Relaxed point defects in RbNbS2 (P63/mmc)

Each is one defect in a periodic cell, named by the atoms that it adds and removes. Nearby atoms may have rearranged, and its site needn't be the most stable one. Unless it was free, the lattice is the bulk crystal's, which may come from another functional.

Nb in place of one S atom (Nb19Rb18S35, charge -3, atomic moments summing to 1.5 μB), loosely relaxed in r2SCAN:
72
Lattice="10.4569 0 0 5.2285 9.0559 0 0 0 16.1487" pbc="T T T"
Rb 5.228 3.043 0.025
Rb 10.464 5.957 0.046
Rb 3.515 6.08 0.048
Rb 12.182 9.051 0.044
Rb 10.446 0.109 0.08
Rb 6.95 6.078 0.055
Rb 8.709 9.05 0.051
S 3.597 1.96 2.511
S 6.858 1.962 2.511
S 5.229 5.014 2.511
S 8.725 4.998 2.48
S 12.196 4.996 2.475
S 10.45 8.029 2.497
S 6.957 8.098 2.487
S 13.942 8.101 2.478
Nb 10.458 2.995 2.72
Nb 10.447 0.107 3.953
Nb 10.456 6.047 4.014
Nb 6.96 6.064 4.034
Nb 13.946 6.058 4.036
Nb 2.096 3.026 4.131
Nb 5.222 2.96 4.103
Nb 8.35 3.036 4.128
Nb 8.738 9.029 4.055
Nb 12.16 9.031 4.055
S 10.454 2.182 5.33
S 6.913 8.099 5.547
S 13.985 8.101 5.544
S 5.23 5.055 5.569
S 8.672 5.102 5.594
S 12.239 5.097 5.604
S 10.451 7.996 5.581
S 3.607 1.873 5.736
S 6.858 1.877 5.73
Rb 10.451 0.131 7.921
Rb 1.759 3.017 7.968
Rb 8.702 3.022 7.97
Rb 10.456 5.986 8.032
Rb 3.514 6.08 8.014
Rb 6.943 6.076 8.015
Rb 5.231 3.075 8.076
Rb 8.71 8.957 8.066
Rb 12.184 8.967 8.062
S 5.234 7.083 10.547
S 1.753 1.019 10.556
S 5.23 1.016 10.564
S 8.711 1.02 10.555
S 3.481 4.049 10.559
S 6.987 4.048 10.558
S 10.464 4.018 10.564
S 8.73 7.035 10.579
S 12.195 7.035 10.579
Nb 3.495 0.009 12.098
Nb 6.973 0.008 12.096
Nb 10.464 0.024 12.088
Nb 1.754 3.03 12.097
Nb 5.238 3.04 12.084
Nb 8.72 3.031 12.095
Nb 10.466 6.027 12.112
Nb 3.503 6.065 12.092
Nb 6.973 6.063 12.094
S 1.752 1.011 13.624
S 5.231 1.024 13.63
S 8.712 1.011 13.621
S 10.462 4.008 13.637
S 3.507 4.055 13.611
S 6.964 4.055 13.615
S 8.721 7.047 13.642
S 12.205 7.048 13.64
S 5.235 7.076 13.631
Rb 1.914 3.021 16.146
Rb 8.552 3.001 16.144

Nb in place of one S atom (Nb19Rb18S35, charge -2, atomic moments summing to 0.7 μB), loosely relaxed in r2SCAN:
72
Lattice="10.4569 0 0 5.2285 9.0559 0 0 0 16.1487" pbc="T T T"
Rb 5.23 3.044 0.019
Rb 10.462 5.955 0.019
Rb 3.513 6.081 0.031
Rb 6.943 6.081 0.034
Rb 8.725 9.037 0.034
Rb 12.18 9.045 0.035
Rb 10.455 0.137 0.072
S 3.601 1.961 2.511
S 6.862 1.966 2.518
S 5.231 5.016 2.513
S 8.718 4.992 2.472
S 12.205 4.985 2.467
S 10.451 8.016 2.492
S 6.965 8.1 2.479
S 13.94 8.103 2.471
Nb 10.457 3.01 2.798
Nb 10.449 0.104 3.939
Nb 10.457 6.035 4.011
Nb 3.5 6.059 4.03
Nb 6.954 6.066 4.029
Nb 2.118 3.03 4.143
Nb 5.225 2.971 4.104
Nb 8.333 3.05 4.145
Nb 8.743 9.025 4.051
Nb 12.157 9.028 4.051
S 10.457 2.179 5.317
S 6.911 8.103 5.538
S 13.989 8.102 5.532
S 5.232 5.066 5.563
S 8.667 5.117 5.596
S 12.247 5.104 5.602
S 10.453 7.986 5.577
S 3.613 1.87 5.742
S 6.855 1.873 5.734
Rb 10.449 0.136 7.922
Rb 1.754 3.018 7.984
Rb 8.707 3.03 7.986
Rb 10.459 5.991 8.045
Rb 3.514 6.084 8.024
Rb 6.941 6.082 8.029
Rb 5.232 3.078 8.09
Rb 8.713 8.956 8.073
Rb 12.185 8.968 8.071
S 1.753 1.017 10.557
S 5.228 1.015 10.566
S 8.708 1.02 10.555
S 3.478 4.048 10.562
S 6.984 4.048 10.563
S 10.462 4.016 10.569
S 8.73 7.033 10.583
S 12.192 7.036 10.582
S 5.231 7.082 10.551
Nb 3.496 0.007 12.098
Nb 6.971 0.009 12.097
Nb 10.462 0.024 12.088
Nb 1.754 3.028 12.098
Nb 5.234 3.039 12.086
Nb 8.717 3.029 12.097
Nb 10.465 6.028 12.114
Nb 6.971 6.065 12.096
Nb 13.955 6.065 12.094
S 1.75 1.006 13.621
S 5.23 1.024 13.631
S 8.71 1.008 13.62
S 10.461 4.004 13.639
S 3.503 4.056 13.613
S 6.959 4.056 13.614
S 8.718 7.045 13.639
S 12.203 7.049 13.638
S 5.231 7.08 13.631
Rb 1.925 2.99 16.124
Rb 8.537 2.991 16.122

Nb in place of one S atom (Nb19Rb18S35, charge -4, atomic moments summing to 0.6 μB), loosely relaxed in r2SCAN:
72
Lattice="10.4569 0 0 5.2285 9.0559 0 0 0 16.1487" pbc="T T T"
Rb 5.231 3.04 0.002
Rb 10.463 5.953 0.023
Rb 3.512 6.082 0.03
Rb 6.951 6.079 0.036
Rb 8.713 9.044 0.025
Rb 12.18 9.049 0.019
Rb 10.453 0.132 0.064
S 3.596 1.96 2.508
S 6.857 1.961 2.51
S 5.228 5.018 2.505
S 8.725 4.998 2.469
S 12.196 4.997 2.464
S 10.45 8.025 2.494
S 6.953 8.1 2.483
S 13.945 8.106 2.474
Nb 10.456 2.972 2.726
Nb 10.447 0.112 3.955
Nb 10.457 6.04 4.012
Nb 6.956 6.067 4.034
Nb 13.947 6.061 4.035
Nb 2.097 3.016 4.135
Nb 5.221 2.964 4.105
Nb 8.347 3.027 4.134
Nb 8.738 9.029 4.056
Nb 12.158 9.031 4.057
S 10.453 2.175 5.359
S 5.228 5.054 5.572
S 8.672 5.101 5.597
S 12.239 5.095 5.605
S 10.45 7.991 5.582
S 6.915 8.099 5.553
S 13.98 8.099 5.55
S 3.608 1.872 5.745
S 6.854 1.875 5.741
Rb 10.45 0.13 7.947
Rb 1.759 3.017 7.99
Rb 8.704 3.024 7.99
Rb 3.513 6.081 8.032
Rb 6.944 6.077 8.031
Rb 5.231 3.079 8.095
Rb 10.458 5.989 8.051
Rb 8.712 8.956 8.083
Rb 12.184 8.964 8.08
S 5.231 7.093 10.534
S 1.758 1.024 10.556
S 5.226 1.016 10.561
S 8.711 1.02 10.553
S 10.462 4.011 10.561
S 3.48 4.053 10.559
S 6.996 4.051 10.558
S 8.725 7.029 10.583
S 12.201 7.035 10.584
Nb 3.492 0.01 12.095
Nb 6.973 0.017 12.093
Nb 10.467 0.023 12.086
Nb 5.243 3.042 12.083
Nb 8.727 3.025 12.094
Nb 12.208 3.035 12.095
Nb 10.472 6.012 12.11
Nb 3.522 6.074 12.09
Nb 6.944 6.073 12.093
S 1.757 1.014 13.619
S 5.228 1.023 13.629
S 8.711 1.009 13.617
S 10.462 4 13.637
S 3.507 4.059 13.609
S 6.972 4.058 13.611
S 8.716 7.045 13.634
S 12.211 7.049 13.632
S 5.23 7.09 13.642
Rb 1.914 3.021 16.132
Rb 8.552 3 16.135

S in place of one Rb atom (Nb18Rb17S37, charge -1), loosely relaxed in r2SCAN:
72
Lattice="10.4569 0 0 5.2285 9.0559 0 0 0 16.1487" pbc="T T T"
Rb 5.23 2.937 0.021
Rb 3.498 6.002 0.037
Rb 6.956 5.998 0.038
S 3.479 1.993 2.532
S 6.976 1.992 2.534
S 5.226 5.002 2.544
S 8.718 4.991 2.513
S 12.192 4.992 2.509
S 10.456 8.05 2.492
S 10.455 1.95 2.573
S 6.947 8.033 2.583
S 13.966 8.033 2.583
Nb 10.452 6.019 4.026
Nb 1.727 2.99 4.059
Nb 5.223 2.992 4.059
Nb 8.717 2.99 4.06
Nb 3.474 6.014 4.057
Nb 6.97 6.014 4.059
Nb 5.225 9.023 4.099
Nb 8.703 9.026 4.053
Nb 12.201 9.026 4.053
S 3.483 1.993 5.582
S 6.971 1.992 5.585
S 10.456 2.003 5.612
S 5.226 5.01 5.587
S 8.725 5.021 5.57
S 12.186 5.02 5.569
S 6.983 8.022 5.611
S 10.456 8.027 5.562
S 13.929 8.02 5.611
Rb 3.504 0.005 8.052
Rb 6.954 0.002 8.053
Rb 10.457 0.018 8.06
Rb 5.227 3.029 8.068
Rb 8.7 3.06 8.056
Rb 12.217 3.059 8.055
Rb 6.972 6.041 8.065
Rb 13.937 6.039 8.066
Rb 10.457 6.061 8.052
S 1.778 1.071 10.5
S 8.683 1.072 10.499
S 10.459 4.076 10.545
S 5.228 7.085 10.541
S 5.232 1.057 10.554
S 3.516 4.088 10.585
S 6.945 4.087 10.58
S 8.702 7.077 10.559
S 12.217 7.077 10.563
Nb 10.459 0.086 12.003
Nb 3.497 0.051 12.064
Nb 6.975 0.052 12.064
Nb 5.234 3.052 12.115
Nb 8.707 3.075 12.06
Nb 12.222 3.071 12.064
Nb 6.957 6.112 12.121
Nb 10.461 6.089 12.081
Nb 13.97 6.114 12.127
S 1.738 1.058 13.513
S 8.722 1.063 13.514
S 5.232 1.014 13.632
S 3.482 4.052 13.636
S 6.978 4.056 13.632
S 10.458 4.059 13.596
S 8.725 7.089 13.598
S 12.19 7.088 13.601
S 5.23 7.25 13.59
S 5.233 8.466 15.854
Rb 1.617 2.764 16.141
Rb 8.834 2.771 16.14
Rb 10.453 6.036 16.14
Rb 8.449 8.997 16.137
Rb 12.469 8.999 16.137

S in place of one Rb atom (Nb18Rb17S37, charge -3), relaxed in r2SCAN:
72
Lattice="10.4569 0 0 5.2285 9.0559 0 0 0 16.1487" pbc="T T T"
Rb 5.236 3.02 0.012
S 3.485 2.004 2.539
S 6.969 2.001 2.541
S 5.225 5.025 2.542
S 8.698 5.014 2.506
S 12.209 5.014 2.502
S 10.454 8.055 2.501
S 10.455 1.994 2.613
S 6.962 8.045 2.613
S 13.944 8.043 2.612
Nb 10.45 6.024 4.032
Nb 5.225 3.009 4.072
Nb 8.715 3.009 4.079
Nb 12.189 3.01 4.078
Nb 6.971 6.03 4.079
Nb 13.93 6.028 4.079
Nb 5.222 9.043 4.115
Nb 8.709 9.038 4.078
Nb 12.192 9.037 4.078
S 3.487 2.006 5.6
S 6.967 2.003 5.602
S 10.457 2.018 5.633
S 5.225 5.021 5.603
S 8.724 5.029 5.585
S 12.182 5.03 5.584
S 6.983 8.036 5.634
S 10.454 8.023 5.584
S 13.926 8.033 5.634
Rb 1.755 3.03 8.062
Rb 5.23 3.014 8.068
Rb 8.705 3.028 8.063
Rb 3.474 6.015 8.064
Rb 6.981 6.017 8.064
Rb 10.455 6.03 8.057
Rb 12.178 9.049 8.064
Rb 5.229 9.05 8.064
Rb 8.736 9.053 8.063
S 1.76 1.012 10.494
S 5.232 1.021 10.542
S 8.702 1.01 10.494
S 3.503 4.016 10.541
S 6.963 4.017 10.54
S 10.46 4.023 10.524
S 5.229 7.027 10.494
S 8.718 7.042 10.524
S 12.199 7.04 10.526
Nb 0.007 0.002 12.011
Nb 3.493 0.009 12.049
Nb 6.976 0.007 12.049
Nb 1.756 3.017 12.049
Nb 8.715 3.016 12.048
Nb 3.497 6.035 12.049
Nb 6.971 6.036 12.049
Nb 5.236 3.021 12.093
Nb 10.46 6.036 12.054
S 1.742 1.003 13.515
S 8.723 1.001 13.514
S 5.231 7.05 13.514
S 5.232 0.99 13.625
S 3.476 4.031 13.624
S 6.988 4.031 13.62
S 10.461 4.019 13.585
S 8.716 7.045 13.585
S 12.201 7.042 13.588
Rb 1.613 2.788 16.14
Rb 8.844 2.788 16.139
Rb 10.451 6.026 16.113
Rb 3.615 6.259 16.137
Rb 6.842 6.258 16.138
S 5.229 9.052 16.138
Rb 8.454 9.053 16.139
Rb 12.461 9.05 16.138

S in place of one Rb atom (Nb18Rb17S37, charge -2, atomic moments summing to 0.7 μB), relaxed in r2SCAN:
72
Lattice="10.4569 0 0 5.2285 9.0559 0 0 0 16.1487" pbc="T T T"
Rb 5.232 3.015 0.007
S 3.486 2.003 2.534
S 6.97 2.001 2.535
S 5.226 5.022 2.535
S 8.699 5.012 2.5
S 12.211 5.013 2.495
S 10.455 8.054 2.495
S 10.455 1.988 2.598
S 6.959 8.045 2.598
S 13.953 8.046 2.598
Nb 10.452 6.023 4.022
Nb 5.225 3.006 4.062
Nb 8.713 3.007 4.067
Nb 12.191 3.007 4.066
Nb 6.97 6.025 4.066
Nb 13.933 6.025 4.064
Nb 5.224 9.042 4.107
Nb 8.71 9.038 4.065
Nb 12.194 9.037 4.065
S 3.487 2.003 5.59
S 6.967 2.002 5.592
S 10.457 2.018 5.621
S 5.226 5.019 5.593
S 8.726 5.028 5.573
S 12.185 5.028 5.572
S 6.985 8.032 5.621
S 10.455 8.024 5.572
S 13.927 8.031 5.621
Rb 1.754 3.03 8.062
Rb 5.228 3.013 8.071
Rb 8.705 3.029 8.063
Rb 3.475 6.015 8.064
Rb 6.981 6.016 8.064
Rb 10.457 6.032 8.055
Rb 12.18 9.05 8.064
Rb 5.229 9.05 8.064
Rb 8.734 9.052 8.063
S 1.759 1.014 10.506
S 8.701 1.013 10.506
S 10.459 4.027 10.533
S 5.229 7.028 10.507
S 8.718 7.043 10.534
S 12.199 7.042 10.536
S 5.23 1.021 10.554
S 3.5 4.018 10.554
S 6.96 4.018 10.553
Nb 0.005 0.004 12.02
Nb 3.491 0.008 12.062
Nb 6.976 0.008 12.062
Nb 1.753 3.02 12.062
Nb 5.233 3.022 12.104
Nb 8.716 3.02 12.061
Nb 3.495 6.038 12.062
Nb 6.973 6.039 12.061
Nb 10.461 6.04 12.064
S 1.733 1 13.53
S 8.726 1 13.529
S 5.23 7.057 13.529
S 5.23 0.992 13.632
S 3.475 4.032 13.631
S 6.986 4.033 13.627
S 10.459 4.024 13.591
S 8.716 7.045 13.591
S 12.2 7.043 13.593
Rb 1.633 2.825 16.139
Rb 8.824 2.826 16.138
Rb 10.454 6.03 16.118
Rb 3.596 6.222 16.136
Rb 6.862 6.221 16.137
S 5.229 9.052 16.139
Rb 8.493 9.051 16.138
Rb 12.422 9.051 16.137

S in place of one Nb atom (Nb17Rb18S37, charge -1), loosely relaxed in r2SCAN:
72
Lattice="10.4569 0 0 5.2285 9.0559 0 0 0 16.1487" pbc="T T T"
Rb 7.037 0.023 -0.001
Rb 5.263 3.041 0.019
Rb 12.189 3.063 0.01
Rb 13.931 6.079 0.014
Rb 10.386 6.104 0.052
Rb 5.312 9.006 0.354
S 7.527 7.821 2.149
S 6.989 1.999 2.54
S 3.495 2.066 2.487
S 10.463 2.151 2.497
S 5.2 5.043 2.498
S 8.752 4.975 2.494
S 12.224 5.076 2.524
S 10.563 8.061 2.522
S 13.798 8.016 2.609
Nb 7.057 6.052 3.932
Nb 8.785 9.044 3.93
Nb 5.229 3.03 4.04
Nb 8.748 3.058 4.047
Nb 12.171 3.066 4.023
Nb 10.455 6.027 4.035
Nb 13.871 6.057 4.147
S 5.295 7.937 4.093
Nb 12.123 9.033 4.132
S 7.104 8.024 5.45
S 3.471 2.007 5.532
S 8.694 5.057 5.549
S 6.965 2.043 5.584
S 10.46 2.13 5.559
S 5.271 5.031 5.584
S 12.163 4.991 5.587
S 10.342 8.056 5.552
S 13.417 7.853 5.906
Rb 15.611 9.014 7.766
Rb 10.522 6.102 8.028
Rb 3.424 0.026 8.075
Rb 5.197 3.034 8.052
Rb 12.18 3.002 8.065
Rb 8.731 3.054 8.056
Rb 3.51 5.951 8.146
Rb 6.987 6.07 8.068
Rb 6.867 0.13 8.179
S 1.726 1.025 10.577
S 5.203 1.038 10.598
S 8.741 1.023 10.562
S 3.475 4.031 10.603
S 6.971 4.045 10.564
S 10.468 4.061 10.576
S 5.231 7.076 10.57
S 8.721 7.073 10.575
S 12.209 7.068 10.587
Nb 3.477 0.032 12.118
Nb 6.992 0.031 12.103
Nb 10.462 0.022 12.108
Nb 5.234 3.049 12.108
Nb 8.731 3.037 12.095
Nb 12.195 3.04 12.123
Nb 6.974 6.066 12.1
Nb 10.463 6.072 12.11
Nb 13.952 6.065 12.117
S 5.261 1.038 13.622
S 8.738 1.021 13.64
S 6.987 4.03 13.611
S 10.45 4.061 13.641
S 5.23 7.079 13.645
S 8.709 7.069 13.632
S 12.198 7.071 13.645
S 1.718 1.025 13.655
S 3.491 4.047 13.654
Rb 3.591 0.145 16.042
Rb 8.729 2.996 16.141
Rb 6.939 5.946 16.06

S in place of one Nb atom (Nb17Rb18S37, charge -3), loosely relaxed in r2SCAN:
72
Lattice="10.4569 0 0 5.2285 9.0559 0 0 0 16.1487" pbc="T T T"
Rb 3.536 6.06 0.03
Rb 6.914 6.051 0.03
Rb 8.686 8.995 0.023
Rb 12.207 8.996 0.02
Rb 5.225 2.923 0.09
Rb 10.451 5.88 0.12
Rb 10.446 0.211 0.668
S 10.459 2.894 2.029
S 3.419 1.934 2.534
S 7.044 1.93 2.536
S 5.225 4.93 2.484
S 12.266 5.071 2.541
S 7.143 7.899 2.491
S 13.76 7.904 2.493
S 10.452 8 2.458
S 8.632 5.066 2.553
S 10.464 1.002 4.029
Nb 5.228 2.941 4.036
Nb 8.918 3.051 4.033
Nb 11.995 3.063 4.034
Nb 3.518 5.972 4.039
Nb 6.912 5.971 4.038
Nb 10.447 6.057 4.037
Nb 8.775 8.92 4.037
Nb 12.116 8.918 4.038
S 3.419 1.934 5.539
S 7.044 1.93 5.537
S 8.633 5.062 5.519
S 12.264 5.065 5.532
S 5.226 4.928 5.59
S 7.157 7.89 5.594
S 13.742 7.892 5.599
S 10.451 8.001 5.615
S 10.458 2.887 6.035
Rb 10.447 0.206 7.384
Rb 5.225 2.922 7.985
Rb 10.452 5.884 7.951
Rb 6.913 6.047 8.05
Rb 3.537 6.051 8.052
Rb 8.686 8.998 8.056
Rb 12.205 9.001 8.061
Rb 1.916 3.025 8.183
Rb 8.541 3.017 8.185
S 1.733 0.973 10.575
S 5.226 0.978 10.581
S 8.722 0.971 10.574
S 3.519 4.031 10.599
S 6.94 4.031 10.599
S 10.458 3.986 10.588
S 8.724 7.009 10.578
S 12.192 7.009 10.578
S 5.23 7.074 10.567
Nb 1.761 2.994 12.113
Nb 5.233 2.995 12.113
Nb 8.705 2.993 12.112
Nb 10.462 6.003 12.113
Nb 3.507 6.052 12.112
Nb 6.959 6.052 12.112
Nb 8.711 9.03 12.113
Nb 12.206 9.03 12.113
Nb 5.231 9.052 12.113
S 5.226 0.978 13.646
S 3.52 4.033 13.625
S 6.939 4.032 13.624
S 10.458 3.985 13.637
S 8.724 7.008 13.648
S 12.192 7.009 13.648
S 1.733 0.973 13.652
S 8.722 0.971 13.652
S 5.229 7.073 13.659
Rb 1.923 3.029 16.04
Rb 8.535 3.02 16.037

S in place of one Nb atom (Nb17Rb18S37, charge -5), loosely relaxed in r2SCAN:
72
Lattice="10.4569 0 0 5.2285 9.0559 0 0 0 16.1487" pbc="T T T"
Rb 6.906 6.034 0.035
Rb 3.544 6.05 0.034
Rb 8.683 9 0.019
Rb 12.204 9.016 0.013
Rb 5.219 2.937 0.086
Rb 10.448 5.862 0.109
Rb 10.446 0.195 0.693
S 10.462 2.875 2.012
S 10.45 7.981 2.42
S 3.405 1.94 2.525
S 7.045 1.956 2.526
S 5.218 4.93 2.485
S 12.26 5.07 2.54
S 7.171 7.883 2.466
S 13.712 7.897 2.455
S 8.627 5.047 2.554
S 10.473 1.003 4.04
Nb 5.217 2.941 4.037
Nb 8.921 3.032 4.038
Nb 11.991 3.059 4.038
Nb 3.512 5.972 4.036
Nb 6.911 5.963 4.037
Nb 10.441 6.064 4.038
Nb 8.832 8.909 4.038
Nb 12.046 8.927 4.036
S 8.625 5.048 5.521
S 12.262 5.073 5.535
S 3.406 1.94 5.551
S 7.044 1.955 5.55
S 5.217 4.931 5.589
S 7.169 7.884 5.608
S 13.719 7.902 5.609
S 10.451 7.98 5.655
S 10.462 2.879 6.069
Rb 10.445 0.196 7.385
Rb 5.22 2.94 7.99
Rb 10.446 5.857 7.966
Rb 6.905 6.035 8.04
Rb 3.543 6.055 8.036
Rb 8.684 8.998 8.056
Rb 12.207 9.012 8.059
Rb 1.936 3.035 8.193
Rb 8.529 3.016 8.195
S 1.737 0.973 10.572
S 5.229 0.98 10.58
S 8.728 0.971 10.575
S 3.525 4.044 10.604
S 6.942 4.037 10.604
S 10.463 3.983 10.595
S 8.728 7.008 10.579
S 12.198 7.012 10.578
S 5.235 7.081 10.563
Nb 1.774 2.992 12.112
Nb 5.234 2.995 12.112
Nb 8.706 2.993 12.112
Nb 10.471 6.008 12.112
Nb 3.519 6.067 12.112
Nb 6.959 6.064 12.113
Nb 8.714 9.031 12.111
Nb 12.211 9.032 12.112
Nb 5.239 9.054 12.112
S 5.228 0.98 13.643
S 8.729 0.971 13.649
S 3.524 4.042 13.62
S 6.941 4.036 13.621
S 10.462 3.984 13.63
S 8.729 7.009 13.645
S 12.198 7.013 13.646
S 1.738 0.974 13.651
S 5.235 7.081 13.661
Rb 1.932 3.037 16.033
Rb 8.531 3.018 16.031

S in place of one Nb atom (Nb17Rb18S37, charge -2, atomic moments summing to 0.8 μB), relaxed in r2SCAN:
72
Lattice="10.4569 0 0 5.2285 9.0559 0 0 0 16.1487" pbc="T T T"
Rb 7.038 0.035 0.02
Rb 5.258 3.045 0.038
Rb 8.725 2.991 0.02
Rb 12.187 3.052 0.039
Rb 13.929 6.076 0.039
Rb 10.385 6.091 0.068
Rb 5.305 9.002 0.363
S 7.523 7.828 2.141
S 6.983 2.011 2.537
S 3.496 2.07 2.485
S 10.456 2.141 2.485
S 8.755 4.971 2.5
S 5.202 5.05 2.498
S 12.22 5.064 2.525
S 10.57 8.052 2.503
S 13.793 8.017 2.589
Nb 7.065 6.065 3.932
Nb 8.808 9.053 3.933
Nb 5.226 3.031 4.04
Nb 12.189 3.055 4.024
Nb 10.454 6.026 4.037
Nb 8.729 3.055 4.052
Nb 13.861 6.063 4.139
S 5.28 7.943 4.08
Nb 12.098 9.046 4.134
S 7.103 8.04 5.447
S 3.479 2.01 5.539
S 6.963 2.058 5.588
S 10.456 2.134 5.588
S 5.27 5.043 5.581
S 12.167 4.982 5.582
S 8.695 5.055 5.55
S 10.343 8.047 5.574
S 13.416 7.851 5.914
Rb 15.609 9.009 7.737
Rb 1.731 2.994 8.044
Rb 5.197 3.042 8.034
Rb 8.721 3.049 8.037
Rb 6.989 6.079 8.036
Rb 10.529 6.084 8.011
Rb 3.419 0.029 8.051
Rb 3.512 5.947 8.125
Rb 6.86 0.134 8.158
S 1.728 1.024 10.577
S 5.204 1.039 10.595
S 8.742 1.021 10.562
S 3.476 4.032 10.603
S 6.973 4.047 10.563
S 10.469 4.057 10.576
S 5.233 7.074 10.57
S 8.723 7.073 10.572
S 12.21 7.069 10.586
Nb 3.479 0.031 12.117
Nb 6.994 0.031 12.104
Nb 10.465 0.02 12.109
Nb 8.732 3.035 12.096
Nb 12.197 3.038 12.124
Nb 5.234 3.05 12.108
Nb 6.976 6.066 12.101
Nb 10.465 6.07 12.11
Nb 13.952 6.065 12.118
S 5.262 1.039 13.623
S 8.742 1.02 13.644
S 6.989 4.03 13.614
S 10.451 4.057 13.644
S 5.232 7.075 13.648
S 8.711 7.069 13.635
S 12.199 7.072 13.648
S 1.722 1.023 13.657
S 3.491 4.047 13.657
Rb 3.601 0.146 16.063
Rb 6.942 5.941 16.084

S in place of one Nb atom (Nb17Rb18S37, charge -4, atomic moments summing to 0.9 μB), loosely relaxed in r2SCAN:
72
Lattice="10.4569 0 0 5.2285 9.0559 0 0 0 16.1487" pbc="T T T"
Rb 6.909 6.04 0.031
Rb 3.541 6.054 0.029
Rb 8.683 8.998 0.019
Rb 12.204 9.007 0.013
Rb 5.222 2.929 0.086
Rb 10.449 5.871 0.114
Rb 10.446 0.201 0.689
S 10.46 2.884 2.022
S 10.45 7.99 2.439
S 3.412 1.936 2.53
S 7.043 1.943 2.53
S 5.221 4.929 2.484
S 12.262 5.069 2.541
S 7.161 7.886 2.475
S 13.729 7.897 2.468
S 8.629 5.054 2.554
S 10.468 1.002 4.039
Nb 5.222 2.942 4.038
Nb 8.92 3.04 4.038
Nb 11.993 3.06 4.038
Nb 3.515 5.971 4.037
Nb 6.91 5.965 4.037
Nb 10.444 6.059 4.038
Nb 8.801 8.914 4.038
Nb 12.081 8.922 4.037
S 3.412 1.936 5.546
S 7.043 1.943 5.545
S 8.628 5.055 5.521
S 12.263 5.07 5.534
S 5.22 4.929 5.591
S 7.16 7.887 5.599
S 13.733 7.899 5.603
S 10.45 7.99 5.636
S 10.461 2.886 6.056
Rb 10.446 0.203 7.387
Rb 5.222 2.93 7.989
Rb 10.448 5.87 7.961
Rb 6.909 6.041 8.044
Rb 3.54 6.056 8.044
Rb 8.684 8.998 8.056
Rb 12.206 9.005 8.06
Rb 1.928 3.033 8.19
Rb 8.533 3.016 8.192
S 1.735 0.974 10.573
S 5.229 0.981 10.581
S 8.727 0.972 10.575
S 3.524 4.039 10.603
S 6.941 4.035 10.602
S 10.461 3.985 10.592
S 8.728 7.01 10.579
S 12.194 7.011 10.577
S 5.234 7.077 10.565
Nb 1.769 2.993 12.112
Nb 5.234 2.998 12.112
Nb 8.706 2.995 12.112
Nb 10.467 6.005 12.112
Nb 3.512 6.062 12.112
Nb 6.962 6.058 12.112
Nb 8.713 9.032 12.112
Nb 12.211 9.032 12.112
Nb 5.235 9.052 12.112
S 5.228 0.981 13.642
S 8.727 0.972 13.649
S 3.523 4.038 13.621
S 6.941 4.035 13.622
S 10.461 3.985 13.632
S 8.728 7.01 13.645
S 12.194 7.012 13.646
S 1.735 0.974 13.651
S 5.234 7.078 13.659
Rb 1.927 3.032 16.035
Rb 8.534 3.017 16.033
